Relaxed structures from a DFT study of Cl substituting for Si at the coincidence interface of B20 CoSi(001) with Ta-terminated WC-type TaN(0001)

They can include metastable forms and reference structures, such as a clean host or a free molecule. Learned potentials proposed many of the starting structures, and made any amorphous part.

A periodic cell (ClCo80N63Si79Ta84), relaxed in r2SCAN with the first 74 atoms held:
307
Lattice="8.7644 0 0 -4.3822 17.5288 0 -0.3116 -1.0505 22.454" pbc="T T T"
Co 3.882 3.992 0.503
Co -0.502 4.121 0.508
Co 3.947 8.681 0.545
Co -0.561 8.758 0.528
Si 7.466 1.862 0.631
Si 3.067 6.29 0.577
Si -1.336 6.476 0.585
Si 2.982 1.716 0.663
Si 3.086 10.933 0.671
Si -1.466 11.014 0.71
Co -0.606 13.179 0.732
Co -0.593 17.106 0.742
Co 4.016 17.264 0.721
Co 4.055 13.082 0.756
Si 3.081 15.164 0.82
Si 1.692 13.062 0.906
Si -1.637 15.138 0.925
Si 1.684 17.248 0.906
Si 1.688 8.6 0.998
Si 1.69 4.043 1.128
Si 6.053 4.155 1.085
Co 0.833 6.434 1.306
Co 5.19 6.435 1.349
Si 6.054 8.641 1.275
Co 0.816 10.894 1.315
Co 5.2 1.917 1.366
Co 0.803 1.946 1.489
Co 0.853 15.151 1.524
Si -2.711 17.23 1.525
Co 5.17 10.843 1.577
Si -2.705 12.961 1.594
Co -3.662 15.147 1.78
N -0.018 4.941 19.437
N -0.019 -0.039 19.543
N 2.909 -0.026 19.532
N 5.828 0.007 19.532
N 7.292 2.448 19.5
N 1.429 2.474 19.473
N 4.379 2.505 19.486
N 2.913 4.954 19.464
N 5.825 4.983 19.461
N -1.473 7.415 19.494
N 1.437 7.44 19.463
N 4.38 7.473 19.518
N 0.001 9.927 19.483
N 2.921 9.933 19.542
N -2.922 9.959 19.544
N -1.463 12.439 19.6
N 1.44 12.474 19.552
N 4.381 12.469 19.633
N -2.93 14.991 19.624
N 0.008 15.025 19.561
N 2.909 14.967 19.618
Ta -1.467 4.138 20.834
Ta 2.89 1.722 20.862
Ta 2.886 6.648 20.875
Ta -1.422 9.074 20.869
Ta 4.372 -0.806 21.004
Ta 7.263 -0.847 20.96
Ta 0.023 1.628 21.005
Ta 5.803 1.726 21.044
Ta 1.437 4.118 21.017
Ta 4.364 4.226 20.956
Ta 0.008 6.552 20.969
Ta 5.821 6.644 21.05
Ta 1.441 9.048 21.025
Ta 4.381 9.159 21.033
Ta 0.008 11.543 21.02
Ta 2.894 11.606 20.99
Ta -1.439 14.159 20.99
Ta 1.46 -0.855 21.132
Ta 1.414 14.095 21.057
Ta -2.907 11.592 21.153
Ta 4.412 14.145 21.185
Co -1.408 5.438 2.61
Co 2.989 5.4 2.648
Co 7.333 0.987 2.727
Si 3.876 3.238 2.726
Si -0.535 3.27 2.715
Si -0.498 7.737 2.698
Si 3.845 7.708 2.711
Co 2.936 9.846 2.702
Co -1.394 9.896 2.744
Co 3.017 1.011 2.819
Si -0.474 12.108 2.866
Si 3.817 12.085 2.909
Co 2.932 14.165 2.883
Si -0.492 16.39 2.943
Co -1.393 14.212 2.981
Si 3.79 16.434 2.964
Si 0.844 5.486 3.449
Co 6.105 3.199 3.535
Si 5.228 5.479 3.465
Si 0.831 9.906 3.527
Si 5.235 1.044 3.575
Si 0.823 1.073 3.63
Co 1.735 3.217 3.597
Co 1.715 7.649 3.577
Co 6.104 7.657 3.567
Si 5.217 9.889 3.619
Si 0.84 14.228 3.709
Co -2.662 12.016 3.783
Co 1.697 12.011 3.777
Si -3.564 14.237 3.822
Co -2.663 16.37 3.826
Co 1.704 16.351 3.803
Co -0.475 4.154 4.801
Co 3.926 4.166 4.845
Si -1.332 6.322 4.819
Si 3.021 6.307 4.872
Co -0.49 8.572 4.868
Co 3.883 8.56 4.872
Co 3.916 -0.22 5.041
Co 8.275 -0.226 5.038
Si 3.029 1.914 4.974
Si 7.402 1.902 4.952
Si -1.342 10.7 5.041
Si 3.012 10.686 5.032
Co -0.481 12.921 5.081
Co 3.883 12.91 5.079
Si 3.012 15.055 5.147
Si -1.354 15.067 5.162
Si 6.079 4.058 5.614
Si 1.628 4.118 5.679
Co 0.746 6.383 5.726
Co 5.186 6.377 5.724
Si 1.64 8.517 5.734
Si 6.046 8.529 5.737
Co 0.767 1.966 5.816
Co 5.195 1.958 5.831
Si 1.633 -0.267 5.901
Co 0.766 10.732 5.908
Co 5.153 10.742 5.909
Si 1.652 12.861 5.939
Si 1.657 17.237 5.9
Si -2.726 12.87 5.95
Co -3.614 15.12 6.023
Co 0.784 15.102 6.002
Co -1.379 5.403 6.911
Si 3.834 3.298 7.036
Co 2.857 5.447 6.969
Co 2.955 1.07 7.13
Co 7.361 1.054 7.126
Si 3.8 7.715 7.06
Co 2.933 9.812 7.147
Si -0.536 3.277 7.16
Si -0.529 7.69 7.16
Co -1.412 9.806 7.16
Si -0.538 12.035 7.331
Si 3.839 12.037 7.339
Co -1.431 14.192 7.296
Co 2.958 14.186 7.283
Si -0.536 16.442 7.29
Si 3.841 16.457 7.37
Cl 5.54 5.638 7.83
Co 1.67 3.275 7.891
Si 0.751 5.468 7.883
Co 1.647 7.604 7.94
Si 5.237 1.133 7.992
Si 0.775 1.157 8.029
Co 6.168 3.187 8.006
Co 6.107 7.676 7.954
Si 0.791 9.821 8.037
Si 5.223 9.868 8.015
Si 0.832 14.246 8.142
Co -2.667 11.982 8.198
Co 1.692 11.952 8.163
Si -3.58 14.27 8.156
Co 1.732 16.399 8.182
Co -2.69 16.454 8.152
Co 3.953 4.215 9.049
Si 3.01 6.3 9.223
Co 3.907 8.525 9.23
Co 3.884 -0.111 9.337
Si 3.011 2.044 9.305
Co -0.531 4.218 9.382
Co -0.509 8.472 9.416
Co -0.505 12.963 9.492
Co 3.857 12.957 9.518
Co 8.246 -0.07 9.554
Si 3.014 10.607 9.641
Si -1.374 15.188 9.612
Si -1.356 10.695 9.747
Si 2.992 15.12 9.846
Si 7.376 2.098 9.935
Si 1.951 4.238 9.924
Co 5.026 2.134 10.12
Si 5.995 4.224 10.092
Co 0.924 6.229 10.082
Si -1.347 6.299 10.135
Co 5.043 6.346 10.072
Si 1.783 8.329 10.089
Si 5.997 8.418 10.135
Si 5.979 -0.057 10.205
Si 1.733 0.057 10.173
Co 0.914 2.247 10.151
Co 0.828 10.508 10.295
Co 5.192 10.65 10.288
Si 1.623 12.799 10.253
Si -2.744 12.986 10.253
Co 0.74 15.199 10.316
Co -3.532 15.278 10.333
Ta 4.349 4.144 12.139
Ta 2.907 6.635 12.141
Ta 2.904 1.594 12.159
Ta 4.335 9.144 12.239
Ta -1.44 9.244 12.224
Ta -1.452 14.172 12.247
Ta -0.015 1.525 12.282
Ta 5.855 1.6 12.328
Ta 1.413 4.141 12.304
Ta 7.338 4.064 12.27
Ta -0.009 6.672 12.329
Ta 5.863 6.651 12.308
Ta 2.929 11.638 12.255
Ta 0.002 11.75 12.313
Ta 4.359 14.078 12.332
Ta 2.931 16.573 12.28
Ta -0.009 16.686 12.282
Ta 1.466 9.23 12.399
Ta -2.934 11.66 12.443
Ta 1.484 14.176 12.419
Ta -2.966 16.594 12.441
N 1.449 2.424 13.705
N 4.367 2.457 13.681
N 5.836 4.949 13.688
N 2.913 4.975 13.674
N -1.468 7.513 13.743
N 1.464 7.484 13.742
N 4.376 7.478 13.72
N -0.01 -0.09 13.826
N 2.909 -0.052 13.769
N 5.832 -0.078 13.77
N 7.312 2.446 13.763
N -0.022 4.995 13.752
N -0.017 10.021 13.777
N 2.934 9.989 13.783
N 5.835 9.964 13.767
N -1.462 12.506 13.817
N 1.454 12.472 13.811
N 4.386 12.461 13.849
N -2.928 14.934 13.812
N -0.012 14.993 13.783
N 2.934 14.959 13.838
Ta 2.913 1.623 15.147
Ta 1.451 4.126 15.149
Ta 4.372 4.128 15.117
Ta 2.918 6.637 15.134
Ta -0.008 1.615 15.189
Ta 5.832 1.618 15.182
Ta 7.294 4.127 15.157
Ta -0.008 6.647 15.175
Ta 5.833 6.637 15.163
Ta -1.468 9.147 15.183
Ta 1.456 9.145 15.21
Ta 4.379 9.138 15.189
Ta 2.919 11.645 15.231
Ta -0.006 11.653 15.23
Ta -1.464 14.148 15.236
Ta -2.927 16.637 15.25
Ta -0.01 16.649 15.208
Ta 2.913 16.64 15.226
Ta -2.924 11.644 15.262
Ta 1.455 14.144 15.258
Ta 4.379 14.137 15.265
N 1.451 2.459 16.607
N 4.371 2.464 16.599
N 7.292 2.451 16.618
N -0.006 4.96 16.598
N 2.913 4.962 16.581
N 5.826 4.964 16.59
N -1.474 7.465 16.615
N 1.457 7.466 16.612
N 4.374 7.468 16.612
N -0.006 9.973 16.647
N -0.01 -0.053 16.671
N 2.913 -0.045 16.652
N 5.833 -0.045 16.655
N 2.921 9.972 16.657
N 5.833 9.969 16.661
N -1.468 12.48 16.697
N 1.458 12.475 16.688
N 4.377 12.475 16.711
N -2.929 14.972 16.71
N -0.009 14.983 16.686
N 2.919 14.974 16.703
Ta 2.91 1.631 18.047
Ta -1.477 4.127 18.027
Ta 1.45 4.13 18.046
Ta 4.37 4.137 18.035
Ta -0.011 6.623 18.049
Ta 2.914 6.628 18.035
Ta -0.014 1.622 18.079
Ta 5.829 1.633 18.08
Ta 5.828 6.632 18.065
Ta -1.471 9.126 18.067
Ta 1.457 9.13 18.088
Ta 4.378 9.135 18.101
Ta -0.005 11.636 18.119
Ta 2.918 11.636 18.131
Ta -1.466 14.146 18.148
Ta 1.454 14.147 18.146
Ta -2.933 16.651 18.146
Ta -0.009 16.663 18.11
Ta 2.91 16.651 18.118
Ta -2.928 11.639 18.163
Ta 4.377 14.142 18.187

A slab (ClCo80N63Si79Ta84, net moment 4.4 μB), relaxed in r2SCAN with the first 74 atoms held:
307
Lattice="8.7644 0 0 -4.3822 17.5288 0 0 0 33.45" pbc="T T F"
N 7.292 2.448 13.733
N 1.429 2.474 13.706
N 4.379 2.505 13.719
N -0.018 4.941 13.67
N 2.913 4.954 13.697
N 5.825 4.983 13.695
N -1.473 7.415 13.727
N 1.437 7.44 13.696
N 0.001 9.927 13.716
N 5.828 0.007 13.765
N 4.38 7.473 13.751
N 2.921 9.933 13.775
N 5.842 9.959 13.778
N -1.463 12.439 13.833
N 1.44 12.474 13.785
N 0.008 15.025 13.794
N -1.473 17.503 13.765
N 4.363 17.49 13.776
N 4.381 12.469 13.867
N -2.93 14.991 13.857
N 2.909 14.967 13.851
Ta 2.89 1.722 15.095
Ta 7.297 4.138 15.067
Ta 2.886 6.648 15.109
Ta -1.422 9.074 15.103
Ta 0.023 1.628 15.238
Ta 1.437 4.118 15.25
Ta 4.364 4.226 15.189
Ta 0.008 6.552 15.202
Ta 2.894 11.606 15.223
Ta -1.439 14.159 15.224
Ta -0.01 16.723 15.237
Ta 2.881 16.682 15.194
Ta 5.803 1.726 15.277
Ta 5.821 6.644 15.283
Ta 1.441 9.048 15.258
Ta 4.381 9.159 15.267
Ta 0.008 11.543 15.253
Ta 1.414 14.095 15.29
Ta 5.857 11.592 15.386
Ta 4.412 14.145 15.418
Ta -2.922 16.674 15.365
Co 3.571 2.941 17.19
Co 7.95 3.071 17.195
Co 3.635 7.631 17.232
Co -0.873 7.708 17.216
Si 7.155 0.812 17.318
Si 2.756 5.24 17.264
Si 7.116 5.425 17.272
Si 2.671 0.666 17.35
Si 2.774 9.882 17.358
Si -1.777 9.964 17.398
Co 3.743 12.031 17.443
Co -0.918 12.128 17.419
Co -0.904 16.055 17.429
Co 3.705 16.214 17.409
Si 2.769 14.113 17.507
Si 1.381 12.011 17.594
Si -1.949 14.087 17.613
Si 1.373 16.198 17.593
Si 1.377 7.549 17.685
Si 1.378 2.992 17.815
Si 5.741 3.105 17.772
Co 0.522 5.383 17.993
Co 4.878 5.384 18.036
Si 5.742 7.591 17.963
Co 0.504 9.844 18.002
Co 4.888 0.867 18.053
Co 0.491 0.895 18.177
Co 0.541 14.1 18.211
Si -3.023 16.18 18.212
Co 4.858 9.792 18.264
Si 5.747 11.91 18.281
Co 4.791 14.097 18.467
Cl 7.293 5.811 4.536
Ta -0.014 1.613 6.525
Ta 2.911 1.594 6.526
Ta 5.836 1.613 6.524
Ta 1.475 4.102 6.517
Ta 4.347 4.102 6.518
Ta 7.293 4.122 6.47
Ta -0.012 6.638 6.468
Ta 2.912 6.633 6.512
Ta 5.835 6.637 6.471
Ta 1.446 9.145 6.528
Ta 4.378 9.145 6.532
Ta -1.471 9.185 6.54
Ta -0.008 16.631 6.548
Ta -0.007 11.656 6.558
Ta 2.914 11.653 6.551
Ta 5.831 11.656 6.564
Ta -1.471 14.142 6.567
Ta 1.452 14.144 6.566
Ta 4.373 14.143 6.572
Ta -2.934 16.63 6.551
Ta 2.912 16.634 6.552
N 1.449 2.444 7.99
N 4.372 2.445 7.99
N 7.293 2.447 7.977
N -0.009 4.961 7.958
N 2.911 4.96 7.98
N 5.831 4.962 7.96
N -1.471 7.477 7.97
N 1.453 7.472 7.971
N 4.371 7.473 7.975
N -0.008 9.981 8.013
N 2.914 9.979 8.007
N 5.831 9.983 8.018
N -1.471 12.48 8.04
N 1.454 12.477 8.035
N 4.373 12.478 8.042
N -2.933 14.971 8.043
N -0.01 14.971 8.038
N 2.914 14.972 8.041
N -1.472 17.467 8.015
N 1.452 17.471 8.013
N 4.372 17.47 8.015
Ta -0.011 1.617 9.412
Ta 2.91 1.617 9.411
Ta 5.832 1.618 9.411
Ta 1.448 4.127 9.391
Ta 4.373 4.128 9.391
Ta 7.293 4.126 9.375
Ta -0.01 6.635 9.378
Ta 2.912 6.636 9.392
Ta 5.832 6.637 9.383
Ta -1.47 9.141 9.417
Ta 1.453 9.142 9.415
Ta 4.373 9.143 9.422
Ta -0.008 11.645 9.449
Ta -2.933 16.642 9.45
Ta -0.01 16.643 9.441
Ta 2.912 16.642 9.446
Ta 2.914 11.644 9.452
Ta 5.833 11.646 9.461
Ta -1.471 14.144 9.466
Ta 1.453 14.144 9.461
Ta 4.373 14.143 9.474
N 7.291 2.451 10.848
N -0.01 4.961 10.826
N 2.908 4.961 10.836
N 5.831 4.968 10.829
N -1.473 7.46 10.842
N 1.447 7.467 10.842
N 1.445 2.457 10.851
N 4.375 2.458 10.851
N 4.377 7.47 10.852
N -0.004 9.97 10.875
N 2.915 9.971 10.884
N 5.83 9.977 10.889
N -1.473 12.475 10.92
N 1.454 12.477 10.91
N 4.377 12.478 10.931
N -2.934 14.976 10.931
N -0.009 14.978 10.914
N 2.916 14.972 10.923
N -1.475 17.474 10.887
N 1.45 17.483 10.886
N 4.374 17.475 10.893
Ta -0.016 1.62 12.31
Ta 2.909 1.627 12.288
Ta 5.83 1.631 12.315
Ta 1.447 4.129 12.284
Ta 4.371 4.137 12.279
Ta 7.288 4.127 12.257
Ta -0.012 6.624 12.276
Ta 2.912 6.63 12.274
Ta 5.83 6.634 12.297
Ta -1.472 9.127 12.296
Ta 1.455 9.13 12.315
Ta 4.377 9.137 12.332
Ta -0.007 11.636 12.346
Ta 2.91 16.648 12.346
Ta -0.01 16.66 12.342
Ta 2.917 11.637 12.357
Ta 5.835 11.64 12.388
Ta -1.467 14.144 12.376
Ta 1.453 14.145 12.371
Ta 4.375 14.142 12.411
Ta -2.934 16.648 12.372
Co 2.655 4.36 19.349
Co 7.023 4.376 19.322
Si 3.549 2.198 19.437
Si 7.91 2.226 19.432
Si 3.537 6.639 19.421
Si -0.829 6.656 19.4
Co -1.707 8.824 19.435
Co 2.612 8.773 19.385
Co 2.621 17.492 19.43
Si -0.797 11.048 19.536
Co -1.688 17.503 19.517
Si 3.514 11.028 19.58
Co 2.608 13.115 19.559
Si -0.813 15.351 19.623
Si 3.489 15.408 19.641
Co -1.706 13.161 19.662
Si 0.515 4.417 20.166
Si 4.902 4.432 20.193
Si 0.511 8.824 20.216
Si 0.511 0.046 20.339
Si 4.905 0.021 20.287
Co 1.413 2.177 20.33
Co 5.781 2.161 20.308
Co 1.395 6.547 20.31
Co 5.792 6.573 20.292
Si 4.907 8.808 20.314
Co 1.399 10.92 20.436
Si 0.521 13.18 20.377
Co 5.797 10.945 20.451
Si 4.897 13.184 20.493
Co -2.973 15.337 20.509
Co 1.392 15.306 20.478
Co 3.617 3.124 21.586
Co 7.969 3.13 21.557
Si 2.72 5.241 21.63
Si 7.094 5.255 21.604
Co -0.761 7.482 21.583
Co 3.589 7.472 21.598
Si 2.708 0.877 21.705
Si 7.082 0.878 21.696
Si -1.645 9.621 21.704
Si 2.712 9.594 21.716
Co 3.563 11.849 21.727
Co -0.77 11.857 21.728
Co -0.772 16.271 21.728
Co 3.568 16.282 21.719
Si -1.659 14.019 21.82
Si 2.705 14.008 21.797
Si 1.336 3.058 22.461
Si 5.728 3.056 22.464
Co 0.462 5.302 22.484
Co 4.844 5.283 22.529
Si 1.352 7.431 22.484
Si 5.73 7.413 22.479
Co 0.457 0.924 22.569
Co 4.852 0.93 22.565
Co 0.469 9.659 22.582
Co 4.854 9.659 22.587
Si 1.345 11.802 22.581
Si 5.731 11.804 22.587
Si -3.058 16.217 22.583
Si 1.339 16.214 22.577
Co 0.479 14.057 22.664
Co 4.842 14.053 22.661
Co 7.058 4.371 23.723
Co 2.654 4.357 23.785
Co -1.726 8.724 23.804
Co 7.031 0.001 23.875
Si 3.551 2.248 23.895
Si 7.931 2.251 23.906
Si -0.839 6.566 23.932
Si 3.555 6.593 23.895
Co 2.66 8.727 23.852
Co -1.727 13.123 23.922
Co 2.644 13.125 23.917
Co -1.728 17.524 23.859
Si -0.832 10.97 23.963
Si 3.544 10.963 23.968
Si -0.848 15.376 23.976
Si 3.539 15.383 23.978
Si 0.518 0.064 24.748
Si 4.899 0.058 24.745
Co 1.413 2.209 24.707
Co 5.801 2.191 24.712
Si 0.492 4.422 24.679
Si 5.009 4.424 24.734
Co 1.422 6.557 24.713
Co 5.795 6.575 24.693
Si 0.545 8.796 24.727
Si 4.92 8.79 24.729
Co 5.8 10.939 24.764
Co 1.41 10.959 24.782
Si 0.527 13.187 24.799
Si 4.908 13.181 24.791
Co 1.411 15.342 24.79
Co -2.983 15.355 24.792
Co 3.556 3.146 25.984
Co 7.902 3.143 26.029
Co 3.565 7.483 26.016
Co -0.815 7.566 25.988
Co -0.835 11.883 26.065
Co 3.549 11.883 26.06
Co -0.844 16.289 26.051
Co 3.538 16.293 26.062
Si 2.657 0.918 26.289
Si 7.031 0.906 26.32
Si 2.703 5.27 26.29
Si 2.681 9.627 26.297
Si -1.706 9.661 26.323
Si -1.702 14.045 26.319
Si 2.676 14.041 26.337
Co 4.838 0.952 26.848
Co 0.46 5.289 26.773
Co 4.946 5.316 26.812
Si 5.753 7.511 26.83
Co 0.47 0.971 26.854
Si 1.314 3.119 26.875
Si 5.692 3.08 26.905
Si 1.316 7.507 26.891
Co 0.493 9.717 26.864
Co 4.867 9.693 26.871
Si 1.32 11.897 26.943
Si 5.685 11.873 26.941
Co 0.486 14.106 26.912
Co 4.873 14.106 26.909
Si -3.077 16.299 26.931
Si 1.295 16.292 26.939

A slab (ClCo80N63Si79Ta84, net moment 1.8 μB), relaxed in r2SCAN with the first 74 atoms held:
307
Lattice="8.7644 0 0 -4.3822 17.5288 0 0 0 33.45" pbc="T T F"
N 7.292 2.448 13.733
N 1.429 2.474 13.706
N 4.379 2.505 13.719
N -0.018 4.941 13.67
N 2.913 4.954 13.697
N 5.825 4.983 13.695
N -1.473 7.415 13.727
N 1.437 7.44 13.696
N 0.001 9.927 13.716
N 5.828 0.007 13.765
N 4.38 7.473 13.751
N 2.921 9.933 13.775
N 5.842 9.959 13.778
N -1.463 12.439 13.833
N 1.44 12.474 13.785
N 0.008 15.025 13.794
N -1.473 17.503 13.765
N 4.363 17.49 13.776
N 4.381 12.469 13.867
N -2.93 14.991 13.857
N 2.909 14.967 13.851
Ta 2.89 1.722 15.095
Ta 7.297 4.138 15.067
Ta 2.886 6.648 15.109
Ta -1.422 9.074 15.103
Ta 0.023 1.628 15.238
Ta 1.437 4.118 15.25
Ta 4.364 4.226 15.189
Ta 0.008 6.552 15.202
Ta 2.894 11.606 15.223
Ta -1.439 14.159 15.224
Ta -0.01 16.723 15.237
Ta 2.881 16.682 15.194
Ta 5.803 1.726 15.277
Ta 5.821 6.644 15.283
Ta 1.441 9.048 15.258
Ta 4.381 9.159 15.267
Ta 0.008 11.543 15.253
Ta 1.414 14.095 15.29
Ta 5.857 11.592 15.386
Ta 4.412 14.145 15.418
Ta -2.922 16.674 15.365
Co 3.571 2.941 17.19
Co 7.95 3.071 17.195
Co 3.635 7.631 17.232
Co -0.873 7.708 17.216
Si 7.155 0.812 17.318
Si 2.756 5.24 17.264
Si 7.116 5.425 17.272
Si 2.671 0.666 17.35
Si 2.774 9.882 17.358
Si -1.777 9.964 17.398
Co 3.743 12.031 17.443
Co -0.918 12.128 17.419
Co -0.904 16.055 17.429
Co 3.705 16.214 17.409
Si 2.769 14.113 17.507
Si 1.381 12.011 17.594
Si -1.949 14.087 17.613
Si 1.373 16.198 17.593
Si 1.377 7.549 17.685
Si 1.378 2.992 17.815
Si 5.741 3.105 17.772
Co 0.522 5.383 17.993
Co 4.878 5.384 18.036
Si 5.742 7.591 17.963
Co 0.504 9.844 18.002
Co 4.888 0.867 18.053
Co 0.491 0.895 18.177
Co 0.541 14.1 18.211
Si -3.023 16.18 18.212
Co 4.858 9.792 18.264
Si 5.747 11.91 18.281
Co 4.791 14.097 18.467
Ta -0.011 1.605 6.521
Ta 2.911 1.606 6.519
Ta 5.832 1.606 6.52
Ta 1.45 4.12 6.5
Ta 4.372 4.12 6.501
Ta 7.293 4.12 6.5
Ta -0.01 6.638 6.503
Ta 2.912 6.638 6.505
Ta 5.832 6.639 6.506
Ta 1.452 9.15 6.526
Ta -1.471 9.15 6.527
Ta 4.373 9.15 6.531
Ta -0.01 16.633 6.549
Ta -0.009 11.65 6.553
Ta 2.914 11.65 6.557
Ta 5.833 11.65 6.559
Ta -1.471 14.141 6.567
Ta 1.452 14.141 6.565
Ta 4.373 14.141 6.571
Ta -2.932 16.632 6.553
Ta 2.912 16.632 6.551
N 1.449 2.449 7.983
N 4.372 2.449 7.983
N 7.293 2.448 7.983
N -0.011 4.961 7.968
N 2.911 4.962 7.969
N 5.832 4.962 7.97
N -1.471 7.473 7.981
N 1.451 7.473 7.981
N 4.373 7.474 7.984
N -0.009 9.979 8.008
N 2.914 9.98 8.012
N 5.833 9.98 8.014
N -1.471 12.477 8.037
N 1.453 12.477 8.035
N 4.374 12.478 8.041
N -2.932 14.971 8.042
N -0.01 14.971 8.037
N 2.914 14.971 8.04
N -1.472 17.47 8.013
N 1.451 17.47 8.013
N 4.372 17.469 8.015
Ta -0.011 1.618 9.41
Ta 2.91 1.619 9.406
Ta 5.832 1.619 9.409
Ta 1.45 4.126 9.386
Ta 4.371 4.127 9.386
Ta 7.293 4.126 9.384
Ta -0.01 6.635 9.389
Ta 2.912 6.636 9.391
Ta 5.832 6.636 9.394
Ta -1.47 9.142 9.415
Ta 1.452 9.142 9.416
Ta 4.373 9.143 9.423
Ta -0.009 11.644 9.446
Ta -2.932 16.642 9.449
Ta -0.01 16.644 9.441
Ta 2.912 16.643 9.445
Ta 2.914 11.645 9.453
Ta 5.834 11.645 9.458
Ta -1.471 14.144 9.464
Ta 1.452 14.144 9.46
Ta 4.374 14.143 9.473
N 7.291 2.449 10.849
N 1.445 2.458 10.848
N 4.374 2.459 10.848
N -0.008 4.959 10.83
N 2.909 4.96 10.833
N 5.829 4.967 10.833
N -1.473 7.462 10.847
N 1.449 7.468 10.844
N 4.375 7.471 10.854
N -0.005 9.97 10.874
N 2.915 9.971 10.885
N 5.831 9.977 10.888
N -1.473 12.474 10.918
N 1.454 12.477 10.909
N 4.378 12.478 10.93
N -2.933 14.976 10.931
N -0.009 14.978 10.913
N 2.916 14.972 10.923
N -1.475 17.475 10.885
N 1.45 17.483 10.885
N 4.374 17.475 10.892
Ta -0.015 1.62 12.31
Ta 2.909 1.627 12.287
Ta 5.83 1.63 12.315
Ta 1.448 4.129 12.283
Ta 4.371 4.137 12.278
Ta 7.288 4.126 12.259
Ta -0.012 6.624 12.279
Ta 2.912 6.63 12.274
Ta 5.829 6.634 12.3
Ta -1.472 9.128 12.297
Ta 1.456 9.131 12.315
Ta 4.377 9.137 12.333
Ta -0.007 11.636 12.345
Ta 2.91 16.648 12.345
Ta -0.01 16.66 12.341
Ta 2.917 11.637 12.356
Ta 5.835 11.64 12.387
Ta -1.467 14.144 12.375
Ta 1.453 14.145 12.37
Ta 4.375 14.142 12.411
Ta -2.934 16.648 12.371
Co 2.654 4.357 19.346
Co 7.028 4.38 19.32
Si 3.552 2.198 19.437
Si 7.912 2.226 19.432
Si 3.534 6.641 19.414
Si -0.825 6.658 19.398
Co -1.703 8.827 19.433
Co 2.612 8.779 19.383
Co 2.621 17.486 19.427
Si -0.798 11.051 19.537
Co -1.684 17.501 19.518
Si 3.52 11.03 19.581
Co 2.608 13.118 19.563
Si -0.817 15.349 19.622
Si 3.491 15.406 19.645
Co -1.708 13.163 19.661
Si 0.515 4.418 20.172
Si 4.902 4.427 20.191
Si 0.514 8.828 20.218
Si 0.512 0.044 20.337
Si 4.908 0.028 20.288
Co 1.409 2.177 20.323
Co 5.785 2.165 20.294
Co 1.398 6.555 20.292
Co 5.795 6.571 20.279
Si 4.908 8.812 20.306
Co 1.41 10.93 20.434
Si 0.521 13.181 20.383
Co 5.792 10.949 20.456
Si 4.9 13.186 20.499
Co -2.977 15.335 20.515
Co 1.389 15.306 20.483
Co 3.603 3.118 21.577
Co 7.962 3.12 21.561
Si 2.714 5.242 21.616
Si 7.094 5.247 21.608
Co -0.775 7.482 21.575
Co 3.585 7.481 21.584
Si 2.712 0.882 21.701
Si 7.08 0.88 21.687
Si -1.641 9.624 21.7
Si 2.709 9.601 21.717
Co -0.765 11.855 21.727
Co 3.567 11.859 21.734
Co -0.766 16.273 21.728
Co 3.569 16.281 21.723
Si -1.661 14.016 21.821
Si 2.705 14.009 21.814
Si 1.336 3.065 22.445
Si 5.726 3.065 22.448
Co 0.469 5.3 22.487
Co 4.851 5.296 22.497
Si 1.352 7.432 22.461
Si 5.731 7.419 22.457
Co 0.462 0.924 22.564
Co 4.851 0.926 22.569
Co 0.476 9.657 22.569
Co 4.85 9.659 22.582
Si 1.349 11.808 22.589
Si 5.743 11.799 22.595
Co 0.478 14.072 22.649
Si -3.063 16.207 22.592
Si 1.342 16.222 22.58
Co 4.842 14.034 22.69
Co 2.65 4.371 23.775
Co 7.037 4.375 23.775
Co -1.726 8.72 23.807
Co 2.657 8.732 23.848
Co 7.042 0.009 23.87
Si 3.543 2.252 23.878
Si 7.924 2.251 23.876
Si -0.831 6.595 23.868
Si 3.547 6.602 23.869
Co -1.712 13.132 23.919
Co 2.666 13.118 23.937
Co -1.73 17.525 23.857
Si -0.824 10.978 23.951
Si 3.57 10.972 24.008
Si -0.844 15.38 23.985
Si 3.538 15.375 23.982
Si 0.52 0.072 24.746
Si 4.909 0.076 24.743
Co 1.411 2.216 24.702
Co 5.794 2.219 24.705
Si 0.527 4.435 24.672
Si 4.913 4.436 24.674
Co 1.411 6.571 24.696
Co 5.794 6.577 24.697
Si 0.528 8.799 24.715
Si 4.921 8.795 24.717
Co 5.807 10.915 24.747
Co 1.415 10.956 24.793
Si 4.965 13.117 24.843
Si 0.54 13.198 24.785
Co -2.99 15.349 24.814
Co 1.406 15.373 24.793
Co 3.548 3.154 25.974
Co 7.93 3.152 25.974
Co -0.839 7.505 25.982
Co 3.559 7.498 25.991
Co -0.793 11.901 26.038
Co -0.827 16.317 26.053
Co 3.559 16.3 26.064
Si 7.05 5.278 26.249
Si 2.645 9.585 26.236
Si -1.7 9.652 26.238
Co 3.552 11.881 26.16
Si 2.672 0.939 26.288
Si 7.057 0.931 26.283
Si 2.668 5.28 26.256
Si -1.674 14.078 26.275
Si 2.672 14.086 26.277
Co 0.479 5.331 26.814
Co 4.864 5.334 26.814
Co 0.486 0.987 26.851
Co 4.87 0.993 26.85
Si 1.309 3.146 26.863
Si 5.691 3.151 26.865
Si 1.299 7.475 26.885
Si 5.696 7.485 26.886
Co 0.484 9.694 26.872
Co 4.84 9.719 26.87
Co 0.503 14.123 26.91
Si 1.314 16.318 26.944
Si 1.288 11.89 26.964
Co 4.872 14.102 26.967
Si -3.056 16.316 26.951
Cl 4.751 12.007 28.101
